Relaxed crystal structures

VB2 (P6/mmm), relaxed in PBEsol:
{"group": "P6/mmm", "cell": {"a": 2.981, "c": 2.986}, "sites": [["V", "1a", 0, 0, 0], ["B", "2d", "1/3", "2/3", 0.5]]}
